Relaxed structures: PbTiO3/CaSnO3 on AgNbO3(001)

Each layer is strained to the substrate's lattice, and an alloy is one ordered cell. In a superlattice, the layers' middles were held while the interfaces relaxed.

Bulk PbTiO3, strained in its (001) plane, started from a⁻a⁻c⁻ tilts (PbTiO3), relaxed in r2SCAN:
{"group": "C2/c", "cell": {"a": 9.636, "b": 5.555, "c": 5.555, "beta": 125.13}, "sites": [["O", "4e", 0, 0.2673, 0.25], ["O", "8f", 0.2415, 0.0103, 0.2311], ["Pb", "4e", 0, 0.2503, 0.75], ["Ti", "4d", 0.25, 0.25, 0.5]]}

A superlattice of the two layers (11 Ca, 72 O, 13 Pb, 11 Sn and 13 Ti atoms), relaxed in r2SCAN:
120
Lattice="5.555 0 0 0 5.555 0 0 0 47.4345" pbc="T T T"
Ti 2.733 2.732 0.12
Sn 0.01 5.522 0.071
O 3.941 1.247 0.376
O 4.33 3.949 0.388
Ca 2.824 5.293 1.949
O 0.525 0.183 2.038
Ca 5.509 2.542 1.951
O 2.298 2.919 1.986
O 4.458 3.876 3.547
O 3.859 1.092 3.555
Sn 5.539 0.002 3.997
Sn 2.788 2.772 3.991
O 1.103 1.663 4.411
O 1.669 4.433 4.397
Ca 2.705 0.267 5.953
O 3.35 2.572 5.965
Ca 0.069 3.046 5.961
O 4.981 5.348 5.966
O 1.101 1.668 7.514
O 1.677 4.445 7.514
Sn 0 0 7.941
Sn 2.777 2.777 7.941
O 3.878 1.11 8.368
O 4.454 3.887 8.368
O 0.564 0.2 9.926
Ca 5.492 2.508 9.926
O 2.214 2.978 9.926
Ca 2.841 5.285 9.926
O 3.878 1.11 11.484
O 4.454 3.887 11.484
Sn 0 0 11.911
Sn 2.777 2.777 11.911
O 1.101 1.668 12.338
O 1.677 4.445 12.338
Ca 2.714 0.27 13.896
O 3.341 2.577 13.896
Ca 0.063 3.047 13.896
O 4.991 5.355 13.896
O 1.101 1.664 15.434
O 1.672 4.447 15.46
Sn 5.547 0.007 15.875
Sn 2.774 2.774 15.872
O 3.869 1.108 16.305
O 4.448 3.891 16.313
O 2.212 2.951 17.846
O 0.543 0.223 17.853
Ca 5.479 2.531 17.886
Ca 2.822 5.275 17.864
O 3.864 1.117 19.448
O 4.415 3.909 19.458
Sn 5.553 0.007 19.829
Sn 2.739 2.763 19.832
O 1.676 4.468 20.11
O 1.013 1.74 20.25
Pb 2.752 0.123 21.906
O 3.18 2.743 21.864
O 5.261 5.387 21.881
Ca 0.007 2.982 21.989
O 1.269 1.455 23.585
O 1.443 4.158 23.635
Ti 5.541 0.131 23.789
Ti 2.819 2.9 23.783
O 4.093 1.277 23.948
O 4.254 4.038 23.964
Pb 2.8 0.206 25.812
O 2.624 2.674 25.772
Pb 0.036 2.983 25.787
O 0.164 5.475 25.77
Ti 0.018 0.115 27.742
O 4.159 1.32 27.657
Ti 2.785 2.893 27.74
O 4.176 4.106 27.653
O 1.419 1.309 27.845
O 1.367 4.086 27.837
Pb 2.792 0.156 29.727
O 2.896 2.71 29.712
Pb 0.009 2.933 29.725
O 5.438 5.485 29.712
O 1.384 1.394 31.6
O 1.394 4.171 31.6
Ti 0 0 31.682
Ti 2.777 2.777 31.682
O 4.161 1.384 31.765
O 4.171 4.161 31.765
O 0.115 0 33.651
Pb 2.781 0 33.651
O 2.663 2.778 33.651
Pb 5.552 2.777 33.651
O 4.161 1.384 35.538
O 4.171 4.161 35.538
Ti 0 0 35.62
Ti 2.777 2.777 35.62
O 1.384 1.394 35.703
O 1.394 4.171 35.703
Pb 2.774 0 37.589
O 5.44 0 37.589
Pb 0.003 2.778 37.589
O 2.892 2.777 37.589
O 1.366 1.464 39.472
O 1.403 4.243 39.466
Ti 0.001 5.469 39.542
O 4.176 1.453 39.631
Ti 2.784 2.689 39.568
O 4.154 4.235 39.63
O 0.118 0.1 41.531
Pb 0.026 2.585 41.516
O 2.652 2.89 41.523
Pb 2.776 5.349 41.515
O 4.19 1.485 43.383
O 4.145 4.259 43.392
Ti 2.796 2.681 43.539
Ti 5.544 5.464 43.475
O 1.367 1.489 43.592
O 1.402 4.263 43.601
Pb 0 2.656 45.417
Pb 2.762 5.406 45.424
O 5.354 0.115 45.458
O 2.969 2.853 45.482
O 1.187 1.671 47.302
O 1.679 4.39 47.301
